Relaxed surfaces of K7Al2Sb5 (P21/m)

Miller indices refer to the conventional cell with roughly a = 8.6 Å, b = 14.3 Å, c = 8.7 Å, beta = 118.0°. A slab's termination, or an adsorbate's site, needn't be the most stable one. Unless it was free, the lattice is the bulk crystal's, which may come from another functional.

A (100) slab (8 Al, 28 K and 20 Sb atoms), relaxed in r2SCAN+rVV10:
56
Lattice="8.9383 0 0 0 14.5934 0 0 0 28.5741" pbc="T T F"
K 5.541 3.648 7.812
K 5.691 8.013 7.751
K 5.691 13.877 7.751
K 2.09 1.129 8.608
K 2.09 6.168 8.608
Sb 8.607 3.648 8.923
K 1.876 10.945 8.958
Sb 8.622 8.327 9.08
Sb 8.622 13.563 9.08
Al 7.877 1.301 10.194
Al 7.877 5.996 10.194
K 6.709 10.945 10.206
Sb 5.074 1.396 10.357
Sb 5.074 5.901 10.357
Sb 3.908 8.59 10.702
Sb 3.908 13.3 10.702
K 2.319 3.648 11.223
Al 1.186 8.501 11.343
Al 1.186 13.389 11.343
Sb 0.359 1.093 12.603
K 6.818 3.648 12.553
Sb 0.359 6.204 12.603
K 6.772 8.404 12.645
K 6.772 13.486 12.645
Sb 0.529 10.945 12.694
K 3.92 10.945 13.393
K 3.791 1.071 13.52
K 3.791 6.226 13.52
K 1.486 8.368 15.054
K 1.486 13.522 15.054
K 1.357 3.648 15.181
K 7.443 1.107 15.929
Sb 4.747 3.648 15.88
K 7.443 6.189 15.929
Sb 4.918 8.39 15.971
K 7.397 10.945 16.022
Sb 4.918 13.5 15.971
Al 4.091 1.205 17.231
Al 4.091 6.092 17.231
K 2.958 10.945 17.351
Sb 1.369 1.294 17.873
Sb 1.369 6.003 17.873
Sb 0.202 8.692 18.218
Sb 0.202 13.198 18.218
K 7.506 3.648 18.368
Al 6.338 8.598 18.38
Al 6.338 13.292 18.38
Sb 5.593 1.03 19.494
Sb 5.593 6.267 19.494
K 3.401 3.648 19.616
Sb 5.608 10.945 19.651
K 3.187 8.426 19.966
K 3.187 13.465 19.966
K 8.524 0.716 20.823
K 8.524 6.581 20.823
K 8.674 10.945 20.762

A (100) slab (8 Al, 28 K and 20 Sb atoms), relaxed in r2SCAN+rVV10 with the first 28 atoms held:
56
Lattice="8.9383 0 0 0 14.5934 0 0 0 31.205" pbc="T T F"
Sb 3.864 8.62 12.27
Sb 3.864 13.27 12.27
K 2.277 3.648 12.43
Al 1.123 8.536 12.591
Al 1.123 13.354 12.591
Sb 0.344 1.091 13.794
K 6.799 3.648 13.812
Sb 0.344 6.205 13.794
Sb 0.483 10.945 13.956
K 6.75 8.385 14.059
K 6.75 13.505 14.059
K 3.754 1.102 14.945
K 3.754 6.195 14.945
K 3.916 10.945 14.876
K 1.36 3.648 16.329
K 1.522 8.399 16.26
K 1.522 13.491 16.26
K 7.465 1.088 17.146
K 7.465 6.209 17.146
Sb 4.794 3.648 17.249
Sb 4.932 8.388 17.411
K 7.416 10.945 17.393
Sb 4.932 13.502 17.411
Al 4.153 1.239 18.614
Al 4.153 6.057 18.614
K 2.999 10.945 18.775
Sb 1.413 1.323 18.935
Sb 1.413 5.973 18.935
K 8.407 1.362 7.746
K 5.387 3.947 9.243
K 5.398 13.525 9.25
K 2.195 6.392 9.88
Sb 8.558 3.662 10.164
Sb 8.609 13.552 10.204
K 2.155 1.132 10.291
Sb 8.558 8.355 10.309
K 1.909 10.865 10.259
Al 7.845 1.273 11.432
K 6.607 10.807 11.424
Al 7.788 6.114 11.458
Sb 5.103 1.342 11.703
Sb 5.029 5.983 11.843
Sb 0.248 13.28 19.362
Sb 0.174 8.638 19.502
Al 6.427 13.41 19.747
K 7.608 3.51 19.781
Al 6.37 8.57 19.773
Sb 5.657 1.058 20.896
K 3.367 3.569 20.946
K 3.122 8.428 20.914
Sb 5.606 6.255 21.001
Sb 5.657 10.959 21.041
K 3.081 13.688 21.325
K 8.817 6.228 21.955
K 8.828 11.244 21.962
K 5.808 8.659 23.459

A (10-1) slab (8 Al, 28 K and 20 Sb atoms), relaxed in r2SCAN+rVV10 with the first 18 atoms held:
56
Lattice="8.8981 0 0 0 14.5934 0 0 0 28.6998" pbc="T T F"
K 7.914 8.399 12.04
K 7.914 13.491 12.04
K 7.874 3.648 12.211
K 1.917 10.945 12.342
K 3.772 3.648 13.537
Sb 1.105 1.323 13.715
Sb 1.105 5.973 13.715
K 3.941 8.385 13.723
K 3.941 13.505 13.723
K 6.852 1.088 14.977
K 6.852 6.209 14.977
Sb 0.79 8.62 14.985
Sb 0.79 13.27 14.985
K 7.021 10.945 15.163
K 8.876 3.648 16.358
K 2.919 10.945 16.488
K 2.879 1.102 16.66
K 2.879 6.195 16.66
K 3.113 6.513 7.5
K 3.258 1.032 7.648
Sb 5.887 8.448 7.719
K 3.418 10.822 7.984
K 8.821 1.427 8.459
K 7.786 11.062 8.938
Sb 6.062 14.506 8.925
K 8.179 6.382 9.12
K 5.149 3.744 9.351
Sb 1.808 13.472 9.881
Sb 1.749 3.726 9.976
Sb 1.964 8.394 10.068
Al 4.745 8.467 10.106
Al 4.427 13.084 10.447
Al 2.299 1.231 11.226
Al 2.524 6.117 11.343
Sb 5.128 1.02 11.455
Sb 5.283 6.193 11.643
Sb 5.391 10.891 11.7
Sb 5.403 3.595 17
Sb 5.511 13.49 17.057
Sb 5.665 8.318 17.243
Al 8.269 13.413 17.357
Al 8.493 8.53 17.474
Al 6.366 5.789 18.252
Sb 8.829 1.098 18.632
Al 6.047 1.171 18.594
Sb 0.148 11.023 18.726
Sb 0.087 6.176 18.818
K 5.646 11.039 19.347
K 2.616 13.68 19.58
K 3.008 3.767 19.762
Sb 4.731 7.21 19.775
K 1.972 8.724 20.244
K 7.375 3.527 20.714
Sb 4.907 1.155 20.981
K 7.535 8.326 21.056
K 7.679 13.811 21.199
